Relaxed structures from a DFT study of these cases:
- a single Cu adatom on θ-TaN(0001), with a full layer of NH in the places of the next N
- a 2-atom Cu cluster on θ-TaN(0001), with a full layer of NH in the places of the next N
- a 3-atom Cu cluster on θ-TaN(0001), with a full layer of NH in the places of the next N
- a 4-atom Cu cluster on θ-TaN(0001), with a full layer of NH in the places of the next N
- a 5-atom Cu cluster on θ-TaN(0001), with a full layer of NH in the places of the next N
- a 6-atom Cu cluster on θ-TaN(0001), with a full layer of NH in the places of the next N

They can include metastable forms and reference structures, such as a clean host or a free molecule. Learned potentials proposed many of the starting structures, and made any amorphous part.

A clean slab (H12N48Ta48, net moment 1.1 μB), relaxed in r2SCAN+rVV10 with the first 36 atoms held:
108
Lattice="10.1499 0 0 -5.0749 8.79 0 0 0 29.4" pbc="T T F"
Ta 0 0 2
Ta 5.075 0 2
Ta 2.537 1.465 2
Ta 7.612 1.465 2
Ta 0 2.93 2
Ta 5.075 2.93 2
Ta -2.538 4.395 2
Ta 2.537 4.395 2
Ta 0 5.86 2
Ta 5.075 5.86 2
Ta -2.538 7.325 2
Ta 2.537 7.325 2
N 3.383 0 3.44
N 8.458 0 3.44
N 0.846 1.465 3.44
N 5.921 1.465 3.44
N -1.692 2.93 3.44
N 3.383 2.93 3.44
N 0.846 4.395 3.44
N 5.921 4.395 3.44
N -1.692 5.86 3.44
N 3.383 5.86 3.44
N -4.229 7.325 3.44
N 0.846 7.325 3.44
Ta 0 0 4.88
Ta 5.075 0 4.88
Ta 2.537 1.465 4.88
Ta 7.612 1.465 4.88
Ta 0 2.93 4.88
Ta 5.075 2.93 4.88
Ta -2.538 4.395 4.88
Ta 2.537 4.395 4.88
Ta 0 5.86 4.88
Ta 5.075 5.86 4.88
Ta -2.538 7.325 4.88
Ta 2.537 7.325 4.88
N 3.383 0 6.314
N 8.458 0 6.316
N 0.846 1.465 6.314
N 5.921 1.465 6.314
N -1.692 2.93 6.314
N 3.383 2.93 6.316
N 0.846 4.395 6.314
N 5.921 4.395 6.314
N -1.692 5.86 6.316
N 3.383 5.86 6.314
N -4.229 7.325 6.314
N 0.846 7.325 6.314
Ta 0 0 7.769
Ta 5.075 0 7.77
Ta 2.537 1.465 7.769
Ta 7.612 1.465 7.769
Ta 0 2.93 7.77
Ta 5.075 2.93 7.769
Ta -2.538 4.395 7.769
Ta 2.537 4.395 7.769
Ta 0 5.86 7.769
Ta 5.075 5.86 7.77
Ta -2.538 7.325 7.769
Ta 2.537 7.325 7.769
N 3.389 0 9.174
N 8.458 0 9.172
N 0.843 1.47 9.174
N 5.918 1.46 9.174
N -1.686 2.93 9.174
N 3.383 2.93 9.172
N 0.843 4.39 9.174
N 5.918 4.4 9.174
N -1.692 5.86 9.172
N 3.389 5.86 9.174
N 0.843 7.33 9.174
N 5.918 7.32 9.174
Ta 5.075 0 10.641
Ta 10.134 0 10.636
Ta 2.545 1.479 10.636
Ta 7.62 1.451 10.636
Ta 0 2.93 10.641
Ta 5.059 2.93 10.636
Ta -2.53 4.409 10.636
Ta 2.545 4.381 10.636
Ta -0.016 5.86 10.636
Ta 5.075 5.86 10.641
Ta -2.53 7.311 10.636
Ta 2.545 7.339 10.636
N 3.369 0 11.868
N 8.458 0 11.868
N 0.853 1.453 11.868
N 5.928 1.477 11.868
N 3.383 2.93 11.868
N 8.444 2.93 11.868
N 0.853 4.407 11.868
N 5.928 4.383 11.868
N -1.692 5.86 11.868
N 3.369 5.86 11.868
N -4.222 7.337 11.868
N 0.853 7.313 11.868
H 3.349 0 12.88
H 8.458 0 12.879
H 0.863 1.435 12.88
H 5.938 1.495 12.88
H 3.383 2.93 12.879
H 8.424 2.93 12.88
H 0.863 4.425 12.88
H 5.938 4.365 12.88
H -1.692 5.86 12.879
H 3.349 5.86 12.88
H 0.863 7.295 12.88
H -4.212 7.355 12.88

A clean slab (H12N48Ta48), relaxed in PBEsol with the first 36 atoms held:
108
Lattice="10.1499 0 0 -5.0749 8.79 0 0 0 29.4" pbc="T T F"
Ta 0 0 2
Ta 5.075 0 2
Ta 2.537 1.465 2
Ta 7.612 1.465 2
Ta 0 2.93 2
Ta 5.075 2.93 2
Ta -2.538 4.395 2
Ta 2.537 4.395 2
Ta 0 5.86 2
Ta 5.075 5.86 2
Ta -2.538 7.325 2
Ta 2.537 7.325 2
N 3.383 0 3.44
N 8.458 0 3.44
N 0.846 1.465 3.44
N 5.921 1.465 3.44
N -1.692 2.93 3.44
N 3.383 2.93 3.44
N 0.846 4.395 3.44
N 5.921 4.395 3.44
N -1.692 5.86 3.44
N 3.383 5.86 3.44
N -4.229 7.325 3.44
N 0.846 7.325 3.44
Ta 0 0 4.88
Ta 5.075 0 4.88
Ta 2.537 1.465 4.88
Ta 7.612 1.465 4.88
Ta 0 2.93 4.88
Ta 5.075 2.93 4.88
Ta -2.538 4.395 4.88
Ta 2.537 4.395 4.88
Ta 0 5.86 4.88
Ta 5.075 5.86 4.88
Ta -2.538 7.325 4.88
Ta 2.537 7.325 4.88
N 3.383 0 6.308
N 8.458 0 6.308
N 0.846 1.465 6.308
N 5.921 1.465 6.308
N -1.692 2.93 6.308
N 3.383 2.93 6.308
N 0.846 4.395 6.308
N 5.921 4.395 6.308
N -1.692 5.86 6.308
N 3.383 5.86 6.308
N -4.229 7.325 6.308
N 0.846 7.325 6.308
Ta 0 0 7.758
Ta 5.075 0 7.758
Ta 2.537 1.465 7.758
Ta 7.612 1.465 7.758
Ta 0 2.93 7.758
Ta 5.075 2.93 7.758
Ta -2.538 4.395 7.758
Ta 2.537 4.395 7.758
Ta 0 5.86 7.758
Ta 5.075 5.86 7.758
Ta -2.538 7.325 7.758
Ta 2.537 7.325 7.758
N 3.383 0 9.157
N 8.458 0 9.157
N 0.846 1.465 9.157
N 5.921 1.465 9.157
N -1.692 2.93 9.157
N 3.383 2.93 9.157
N 0.846 4.395 9.157
N 5.921 4.395 9.157
N -1.692 5.86 9.157
N 3.383 5.86 9.157
N -4.229 7.325 9.157
N 0.846 7.325 9.157
Ta 0 0 10.612
Ta 5.075 0 10.612
Ta 2.537 1.465 10.612
Ta 7.612 1.465 10.612
Ta 0 2.93 10.612
Ta 5.075 2.93 10.612
Ta -2.538 4.395 10.612
Ta 2.537 4.395 10.612
Ta 0 5.86 10.612
Ta 5.075 5.86 10.612
Ta -2.538 7.325 10.612
Ta 2.537 7.325 10.612
N 3.383 0 11.844
N 8.458 0 11.844
N 0.846 1.465 11.844
N 5.921 1.465 11.844
N -1.692 2.93 11.844
N 3.383 2.93 11.844
N 0.846 4.395 11.844
N 5.921 4.395 11.844
N -1.692 5.86 11.844
N 3.383 5.86 11.844
N -4.229 7.325 11.844
N 0.846 7.325 11.844
H 3.383 0 12.864
H 8.458 0 12.864
H 0.846 1.465 12.864
H 5.921 1.465 12.864
H -1.692 2.93 12.864
H 3.383 2.93 12.864
H 0.846 4.395 12.864
H 5.921 4.395 12.864
H -1.692 5.86 12.864
H 3.383 5.86 12.864
H -4.229 7.325 12.864
H 0.846 7.325 12.864

A slab (CuH12N48Ta48), relaxed in PBEsol with the first 36 atoms held:
109
Lattice="10.1499 0 0 -5.0749 8.79 0 0 0 29.4" pbc="T T F"
Ta 0 0 2
Ta 5.075 0 2
Ta 2.537 1.465 2
Ta 7.612 1.465 2
Ta 0 2.93 2
Ta 5.075 2.93 2
Ta -2.538 4.395 2
Ta 2.537 4.395 2
Ta 0 5.86 2
Ta 5.075 5.86 2
Ta -2.538 7.325 2
Ta 2.537 7.325 2
N 3.383 0 3.44
N 8.458 0 3.44
N 0.846 1.465 3.44
N 5.921 1.465 3.44
N -1.692 2.93 3.44
N 3.383 2.93 3.44
N 0.846 4.395 3.44
N 5.921 4.395 3.44
N -1.692 5.86 3.44
N 3.383 5.86 3.44
N -4.229 7.325 3.44
N 0.846 7.325 3.44
Ta 0 0 4.88
Ta 5.075 0 4.88
Ta 2.537 1.465 4.88
Ta 7.612 1.465 4.88
Ta 0 2.93 4.88
Ta 5.075 2.93 4.88
Ta -2.538 4.395 4.88
Ta 2.537 4.395 4.88
Ta 0 5.86 4.88
Ta 5.075 5.86 4.88
Ta -2.538 7.325 4.88
Ta 2.537 7.325 4.88
N 3.387 0 6.31
N 8.456 0 6.312
N 0.846 1.464 6.307
N 5.921 1.463 6.312
N 3.383 2.931 6.307
N 8.456 2.927 6.31
N 0.845 4.395 6.307
N 5.92 4.395 6.307
N -1.692 5.859 6.307
N 3.381 5.863 6.31
N -4.229 7.326 6.307
N 0.847 7.327 6.312
Ta -0.001 0 7.756
Ta 5.079 0 7.767
Ta 2.541 1.466 7.755
Ta 7.61 1.461 7.767
Ta -0.002 2.927 7.755
Ta 5.075 2.929 7.756
Ta 2.535 4.398 7.755
Ta 7.61 4.392 7.755
Ta 0 5.861 7.756
Ta 5.074 5.863 7.755
Ta -2.534 7.324 7.755
Ta 2.535 7.329 7.767
N 3.395 0 9.163
N 8.459 0 9.172
N 0.852 1.464 9.154
N 5.92 1.466 9.172
N 3.381 2.936 9.154
N 8.452 2.92 9.163
N 0.841 4.39 9.154
N 5.916 4.4 9.154
N -1.694 5.854 9.154
N 3.377 5.87 9.163
N -4.223 7.326 9.154
N 0.845 7.324 9.172
Ta 0.014 0 10.597
Ta 5.06 0 10.644
Ta 2.545 1.467 10.608
Ta 7.62 1.478 10.644
Ta -0.002 2.922 10.608
Ta 5.068 2.942 10.597
Ta 2.532 4.401 10.608
Ta 7.607 4.389 10.608
Ta -0.007 5.848 10.597
Ta 5.073 5.868 10.608
Ta -2.53 7.323 10.608
Ta 2.545 7.312 10.644
N 0.854 1.463 11.839
N 3.381 2.939 11.839
N 0.839 4.389 11.839
N 5.915 4.401 11.839
N -1.694 5.852 11.839
N -4.221 7.328 11.839
N 3.366 0 11.854
N 8.534 0 11.944
N 5.883 1.531 11.944
N -1.684 2.945 11.854
N 3.392 5.845 11.854
N 0.807 7.259 11.944
Cu 6.766 0 12.751
H 9.049 0 12.835
H 5.625 1.976 12.835
H 0.55 6.814 12.835
H 3.344 -0.001 12.873
H 0.883 1.475 12.86
H -1.673 2.962 12.873
H 3.354 2.956 12.86
H 0.836 4.356 12.86
H 5.911 4.432 12.86
H -1.721 5.832 12.86
H 3.402 5.826 12.873
H -4.192 7.313 12.86

A slab (CuH12N48Ta48, net moment 2.2 μB), relaxed in r2SCAN+rVV10 with the first 36 atoms held:
109
Lattice="10.1499 0 0 -5.0749 8.79 0 0 0 29.4" pbc="T T F"
Ta 0 0 2
Ta 5.075 0 2
Ta 2.537 1.465 2
Ta 7.612 1.465 2
Ta 0 2.93 2
Ta 5.075 2.93 2
Ta -2.538 4.395 2
Ta 2.537 4.395 2
Ta 0 5.86 2
Ta 5.075 5.86 2
Ta -2.538 7.325 2
Ta 2.537 7.325 2
N 3.383 0 3.44
N 8.458 0 3.44
N 0.846 1.465 3.44
N 5.921 1.465 3.44
N -1.692 2.93 3.44
N 3.383 2.93 3.44
N 0.846 4.395 3.44
N 5.921 4.395 3.44
N -1.692 5.86 3.44
N 3.383 5.86 3.44
N -4.229 7.325 3.44
N 0.846 7.325 3.44
Ta 0 0 4.88
Ta 5.075 0 4.88
Ta 2.537 1.465 4.88
Ta 7.612 1.465 4.88
Ta 0 2.93 4.88
Ta 5.075 2.93 4.88
Ta -2.538 4.395 4.88
Ta 2.537 4.395 4.88
Ta 0 5.86 4.88
Ta 5.075 5.86 4.88
Ta -2.538 7.325 4.88
Ta 2.537 7.325 4.88
N 3.387 0 6.316
N 8.456 0 6.317
N 0.846 1.464 6.313
N 5.921 1.463 6.317
N 3.383 2.931 6.313
N 8.456 2.927 6.316
N 0.845 4.395 6.313
N 5.92 4.395 6.313
N -1.692 5.859 6.313
N 3.381 5.863 6.316
N -4.229 7.326 6.313
N 0.846 7.327 6.317
Ta 5.079 0 7.778
Ta 10.148 0 7.767
Ta 2.541 1.466 7.767
Ta 7.609 1.462 7.777
Ta -0.001 2.927 7.766
Ta 5.076 2.929 7.768
Ta 2.535 4.398 7.766
Ta 7.61 4.392 7.766
Ta 0.001 5.861 7.768
Ta 5.074 5.863 7.766
Ta -2.534 7.324 7.767
Ta 2.535 7.328 7.777
N 3.397 0 9.181
N 8.46 0 9.187
N 0.851 1.464 9.171
N 5.919 1.466 9.188
N 3.381 2.935 9.17
N 8.453 2.92 9.179
N 0.841 4.39 9.17
N 5.916 4.4 9.17
N -1.694 5.855 9.17
N 3.378 5.87 9.179
N -4.224 7.326 9.171
N 0.844 7.324 9.188
Ta 0.001 0 10.619
Ta 2.553 1.476 10.633
Ta -0.006 2.923 10.633
Ta 5.069 2.943 10.622
Ta 2.534 4.406 10.632
Ta 7.609 4.385 10.632
Ta -0.006 5.847 10.622
Ta 5.069 5.867 10.633
Ta -2.522 7.314 10.633
Ta 5.062 0 10.668
Ta 7.618 1.476 10.668
Ta 2.543 7.314 10.668
N 3.358 0 11.878
N 0.86 1.456 11.861
N -1.684 2.942 11.882
N 3.379 2.94 11.865
N 0.842 4.385 11.865
N 5.917 4.405 11.865
N 3.391 5.848 11.882
N -1.696 5.85 11.865
N -4.215 7.334 11.861
N 8.526 0 11.97
N 5.886 1.53 11.971
N 0.811 7.26 11.971
Cu 6.757 0 12.825
H 3.319 0 12.888
H 9.035 0 12.854
H 0.89 1.459 12.873
H 5.64 1.97 12.858
H 3.347 2.946 12.877
H -1.669 2.968 12.893
H 0.842 4.351 12.877
H 5.917 4.44 12.877
H -1.728 5.844 12.877
H 3.406 5.823 12.893
H 0.565 6.82 12.858
H -4.185 7.331 12.873

A clean slab (H12N48Ta48), relaxed in RPBE with the first 36 atoms held:
108
Lattice="10.1499 0 0 -5.0749 8.79 0 0 0 29.4" pbc="T T F"
Ta 0 0 2
Ta 5.075 0 2
Ta 2.537 1.465 2
Ta 7.612 1.465 2
Ta 0 2.93 2
Ta 5.075 2.93 2
Ta -2.538 4.395 2
Ta 2.537 4.395 2
Ta 0 5.86 2
Ta 5.075 5.86 2
Ta -2.538 7.325 2
Ta 2.537 7.325 2
N 3.383 0 3.44
N 8.458 0 3.44
N 0.846 1.465 3.44
N 5.921 1.465 3.44
N -1.692 2.93 3.44
N 3.383 2.93 3.44
N 0.846 4.395 3.44
N 5.921 4.395 3.44
N -1.692 5.86 3.44
N 3.383 5.86 3.44
N -4.229 7.325 3.44
N 0.846 7.325 3.44
Ta 0 0 4.88
Ta 5.075 0 4.88
Ta 2.537 1.465 4.88
Ta 7.612 1.465 4.88
Ta 0 2.93 4.88
Ta 5.075 2.93 4.88
Ta -2.538 4.395 4.88
Ta 2.537 4.395 4.88
Ta 0 5.86 4.88
Ta 5.075 5.86 4.88
Ta -2.538 7.325 4.88
Ta 2.537 7.325 4.88
N 3.383 0 6.335
N 8.458 0 6.335
N 0.846 1.465 6.335
N 5.921 1.465 6.335
N -1.692 2.93 6.335
N 3.383 2.93 6.335
N 0.846 4.395 6.335
N 5.921 4.395 6.335
N -1.692 5.86 6.335
N 3.383 5.86 6.335
N -4.229 7.325 6.335
N 0.846 7.325 6.335
Ta 0 0 7.814
Ta 5.075 0 7.814
Ta 2.537 1.465 7.814
Ta 7.612 1.465 7.814
Ta 0 2.93 7.814
Ta 5.075 2.93 7.814
Ta -2.538 4.395 7.814
Ta 2.537 4.395 7.814
Ta 0 5.86 7.814
Ta 5.075 5.86 7.814
Ta -2.538 7.325 7.814
Ta 2.537 7.325 7.814
N 3.383 0 9.24
N 8.458 0 9.24
N 0.846 1.465 9.24
N 5.921 1.465 9.24
N -1.692 2.93 9.24
N 3.383 2.93 9.24
N 0.846 4.395 9.24
N 5.921 4.395 9.24
N -1.692 5.86 9.24
N 3.383 5.86 9.24
N -4.229 7.325 9.24
N 0.846 7.325 9.24
Ta 0 0 10.725
Ta 5.075 0 10.725
Ta 2.537 1.465 10.725
Ta 7.612 1.465 10.725
Ta 0 2.93 10.725
Ta 5.075 2.93 10.725
Ta -2.538 4.395 10.725
Ta 2.537 4.395 10.725
Ta 0 5.86 10.725
Ta 5.075 5.86 10.725
Ta -2.538 7.325 10.725
Ta 2.537 7.325 10.725
N 3.383 0 11.983
N 8.458 0 11.983
N 0.846 1.465 11.983
N 5.921 1.465 11.983
N -1.692 2.93 11.983
N 3.383 2.93 11.983
N 0.846 4.395 11.983
N 5.921 4.395 11.983
N -1.692 5.86 11.983
N 3.383 5.86 11.983
N -4.229 7.325 11.983
N 0.846 7.325 11.983
H 3.383 0 13.001
H 8.458 0 13.001
H 0.846 1.465 13.001
H 5.921 1.465 13.001
H -1.692 2.93 13.001
H 3.383 2.93 13.001
H 0.846 4.395 13.001
H 5.921 4.395 13.001
H -1.692 5.86 13.001
H 3.383 5.86 13.001
H -4.229 7.325 13.001
H 0.846 7.325 13.001

A slab (CuH12N48Ta48), relaxed in RPBE with the first 36 atoms held:
109
Lattice="10.1499 0 0 -5.0749 8.79 0 0 0 29.4" pbc="T T F"
Ta 0 0 2
Ta 5.075 0 2
Ta 2.537 1.465 2
Ta 7.612 1.465 2
Ta 0 2.93 2
Ta 5.075 2.93 2
Ta -2.538 4.395 2
Ta 2.537 4.395 2
Ta 0 5.86 2
Ta 5.075 5.86 2
Ta -2.538 7.325 2
Ta 2.537 7.325 2
N 3.383 0 3.44
N 8.458 0 3.44
N 0.846 1.465 3.44
N 5.921 1.465 3.44
N -1.692 2.93 3.44
N 3.383 2.93 3.44
N 0.846 4.395 3.44
N 5.921 4.395 3.44
N -1.692 5.86 3.44
N 3.383 5.86 3.44
N -4.229 7.325 3.44
N 0.846 7.325 3.44
Ta 0 0 4.88
Ta 5.075 0 4.88
Ta 2.537 1.465 4.88
Ta 7.612 1.465 4.88
Ta 0 2.93 4.88
Ta 5.075 2.93 4.88
Ta -2.538 4.395 4.88
Ta 2.537 4.395 4.88
Ta 0 5.86 4.88
Ta 5.075 5.86 4.88
Ta -2.538 7.325 4.88
Ta 2.537 7.325 4.88
N 3.387 0 6.337
N 8.456 0 6.339
N 0.846 1.465 6.334
N 5.922 1.463 6.339
N 3.383 2.931 6.334
N 8.456 2.927 6.337
N 0.845 4.395 6.334
N 5.92 4.395 6.334
N -1.692 5.859 6.334
N 3.381 5.863 6.337
N -4.229 7.325 6.334
N 0.847 7.327 6.339
Ta -0.001 0 7.812
Ta 5.079 0 7.824
Ta 2.54 1.465 7.811
Ta 7.61 1.461 7.824
Ta -0.001 2.927 7.811
Ta 5.075 2.929 7.812
Ta 2.536 4.397 7.811
Ta 7.611 4.393 7.811
Ta 0 5.861 7.812
Ta 5.073 5.863 7.811
Ta -2.535 7.325 7.811
Ta 2.535 7.329 7.824
N 3.396 0 9.246
N 0.851 1.464 9.235
N 3.382 2.936 9.235
N 8.452 2.919 9.246
N 0.841 4.391 9.235
N 5.916 4.399 9.235
N -1.693 5.854 9.235
N 3.377 5.871 9.246
N -4.223 7.327 9.235
N 8.459 0 9.254
N 5.92 1.466 9.254
N 0.845 7.324 9.254
Ta 0.011 0 10.708
Ta 2.545 1.467 10.718
Ta -0.003 2.922 10.718
Ta 5.069 2.94 10.709
Ta 2.532 4.401 10.718
Ta 7.607 4.389 10.718
Ta -0.006 5.85 10.709
Ta 5.072 5.868 10.718
Ta -2.53 7.323 10.718
Ta 5.065 0 10.765
Ta 7.617 1.474 10.764
Ta 2.542 7.316 10.765
N 3.365 0 11.993
N 0.855 1.464 11.975
N -1.683 2.946 11.993
N 3.379 2.939 11.975
N 0.84 4.387 11.975
N 5.915 4.403 11.975
N 3.392 5.844 11.993
N -1.696 5.851 11.975
N -4.22 7.326 11.975
N 8.532 0 12.09
N 5.884 1.53 12.09
N 0.809 7.261 12.09
H 3.333 0 13.009
Cu 6.766 0 13.024
H 9.039 0 12.981
H 0.88 1.476 12.992
H 5.63 1.968 12.981
H -1.666 2.974 13.009
H 3.356 2.955 12.992
H 0.838 4.359 12.992
H 5.913 4.431 12.993
H -1.719 5.836 12.992
H 3.408 5.816 13.009
H 0.555 6.822 12.981
H -4.194 7.314 12.992

A slab (Cu2H12N48Ta48), relaxed in PBEsol with the first 36 atoms held:
110
Lattice="10.1499 0 0 -5.0749 8.79 0 0 0 29.4" pbc="T T F"
Ta 0 0 2
Ta 5.075 0 2
Ta 2.537 1.465 2
Ta 7.612 1.465 2
Ta 0 2.93 2
Ta 5.075 2.93 2
Ta -2.538 4.395 2
Ta 2.537 4.395 2
Ta 0 5.86 2
Ta 5.075 5.86 2
Ta -2.538 7.325 2
Ta 2.537 7.325 2
N 3.383 0 3.44
N 8.458 0 3.44
N 0.846 1.465 3.44
N 5.921 1.465 3.44
N -1.692 2.93 3.44
N 3.383 2.93 3.44
N 0.846 4.395 3.44
N 5.921 4.395 3.44
N -1.692 5.86 3.44
N 3.383 5.86 3.44
N -4.229 7.325 3.44
N 0.846 7.325 3.44
Ta 0 0 4.88
Ta 5.075 0 4.88
Ta 2.537 1.465 4.88
Ta 7.612 1.465 4.88
Ta 0 2.93 4.88
Ta 5.075 2.93 4.88
Ta -2.538 4.395 4.88
Ta 2.537 4.395 4.88
Ta 0 5.86 4.88
Ta 5.075 5.86 4.88
Ta -2.538 7.325 4.88
Ta 2.537 7.325 4.88
N 3.382 0.001 6.307
N 0.845 1.464 6.307
N 5.92 1.466 6.308
N 3.382 2.933 6.31
N 8.457 2.929 6.307
N 0.846 4.396 6.31
N 5.922 4.395 6.307
N -1.689 5.86 6.31
N 3.382 5.86 6.31
N -4.228 7.325 6.307
N 0.846 7.324 6.31
N 3.381 8.787 6.31
Ta 5.074 0.001 7.755
Ta 2.535 1.468 7.756
Ta 7.61 1.462 7.756
Ta -0.001 2.929 7.755
Ta 5.073 2.933 7.756
Ta -2.534 4.394 7.756
Ta 2.535 4.399 7.762
Ta 0.004 5.86 7.763
Ta 5.076 5.86 7.755
Ta -2.534 7.326 7.757
Ta 2.535 7.321 7.762
Ta 5.073 8.787 7.756
N 3.381 0.007 9.154
N 0.841 1.46 9.154
N 5.916 1.47 9.154
N 3.378 2.94 9.162
N 8.456 2.923 9.154
N 0.842 4.389 9.163
N 5.927 4.396 9.154
N -1.681 5.86 9.163
N 3.389 5.86 9.162
N -4.222 7.324 9.154
N 0.842 7.33 9.163
N 3.378 8.781 9.162
Ta 5.064 0.018 10.597
Ta 2.532 1.475 10.612
Ta 7.607 1.455 10.612
Ta -0.011 2.912 10.597
Ta 5.069 2.939 10.612
Ta -2.527 4.395 10.612
Ta 2.537 4.396 10.631
Ta 0.001 5.86 10.632
Ta 5.096 5.86 10.597
Ta -2.527 7.324 10.612
Ta 2.537 7.324 10.631
Ta 5.069 8.781 10.612
N 3.379 0.006 11.838
N 0.842 1.458 11.838
N 5.917 1.471 11.838
N 8.454 2.923 11.838
N 5.928 4.394 11.838
N -4.222 7.325 11.838
N 8.46 0.003 11.851
N 3.385 2.926 11.851
N 0.822 4.352 11.885
N -1.696 5.86 11.851
N 3.433 5.86 11.883
N 0.822 7.368 11.885
H 3.372 0.016 12.859
H 0.837 1.447 12.859
H 5.912 1.483 12.859
H 3.375 2.943 12.872
H 8.447 2.913 12.859
H 0.643 4.033 12.852
H 5.938 4.394 12.859
H -1.677 5.86 12.873
H 3.788 5.862 12.854
H -4.211 7.326 12.859
H 0.643 7.69 12.851
H 3.375 8.776 12.873
Cu 1.684 5.862 13.003
Cu 1.705 5.859 15.245

A slab (Cu2H12N48Ta48), relaxed in PBEsol with the first 36 atoms held:
110
Lattice="10.1499 0 0 -5.0749 8.79 0 0 0 29.4" pbc="T T F"
Ta 0 0 2
Ta 5.075 0 2
Ta 2.537 1.465 2
Ta 7.612 1.465 2
Ta 0 2.93 2
Ta 5.075 2.93 2
Ta -2.538 4.395 2
Ta 2.537 4.395 2
Ta 0 5.86 2
Ta 5.075 5.86 2
Ta -2.538 7.325 2
Ta 2.537 7.325 2
N 3.383 0 3.44
N 8.458 0 3.44
N 0.846 1.465 3.44
N 5.921 1.465 3.44
N -1.692 2.93 3.44
N 3.383 2.93 3.44
N 0.846 4.395 3.44
N 5.921 4.395 3.44
N -1.692 5.86 3.44
N 3.383 5.86 3.44
N -4.229 7.325 3.44
N 0.846 7.325 3.44
Ta 0 0 4.88
Ta 5.075 0 4.88
Ta 2.537 1.465 4.88
Ta 7.612 1.465 4.88
Ta 0 2.93 4.88
Ta 5.075 2.93 4.88
Ta -2.538 4.395 4.88
Ta 2.537 4.395 4.88
Ta 0 5.86 4.88
Ta 5.075 5.86 4.88
Ta -2.538 7.325 4.88
Ta 2.537 7.325 4.88
N 3.382 0 6.31
N 8.461 0 6.31
N 0.846 1.464 6.31
N 5.922 1.465 6.308
N -1.693 2.931 6.308
N 3.381 2.927 6.31
N 0.845 4.396 6.308
N 5.92 4.394 6.308
N -1.693 5.863 6.31
N 3.382 5.859 6.308
N -4.229 7.326 6.31
N 0.847 7.325 6.308
Ta 0.004 0 7.763
Ta 5.076 0 7.755
Ta 2.535 1.461 7.763
Ta 7.616 1.466 7.757
Ta -0.001 2.931 7.755
Ta 5.073 2.927 7.757
Ta -2.54 4.398 7.757
Ta 2.535 4.392 7.757
Ta -0.002 5.864 7.757
Ta 5.074 5.859 7.755
Ta -2.54 7.329 7.763
Ta 2.541 7.324 7.757
N 3.39 0 9.164
N 8.469 0 9.163
N 0.842 1.471 9.164
N 5.928 1.463 9.154
N -1.694 2.937 9.154
N 3.378 2.921 9.163
N 0.841 4.4 9.154
N 5.915 4.39 9.154
N -1.697 5.869 9.163
N 3.381 5.853 9.154
N 0.853 7.327 9.154
N 5.917 7.319 9.164
Ta 0.001 0 10.632
Ta 5.097 0 10.598
Ta 2.537 1.464 10.631
Ta 7.624 1.465 10.612
Ta -0.012 2.95 10.598
Ta 5.069 2.92 10.612
Ta -2.543 4.406 10.612
Ta 2.532 4.385 10.612
Ta 5.064 5.841 10.598
Ta -0.006 5.87 10.612
Ta -2.538 7.326 10.632
Ta 2.549 7.325 10.612
N 5.928 1.466 11.838
N 8.453 2.936 11.838
N 0.842 4.402 11.838
N 5.917 4.388 11.838
N 3.378 5.853 11.838
N 0.854 7.324 11.838
N 3.432 0 11.884
N 8.454 0 11.852
N 0.822 1.508 11.885
N 3.385 2.933 11.851
N -1.69 5.856 11.852
N 5.896 7.282 11.885
H 3.793 0.001 12.853
H 5.94 1.466 12.859
H 0.641 1.823 12.853
H 3.375 2.916 12.873
H 8.445 2.945 12.859
H 0.837 4.412 12.859
H 5.911 4.374 12.859
H 3.37 5.841 12.859
H -1.699 5.871 12.873
H 5.712 6.963 12.851
H 0.865 7.322 12.859
H 3.396 8.789 12.873
Cu -3.386 8.787 12.998
Cu 1.698 0.005 15.241
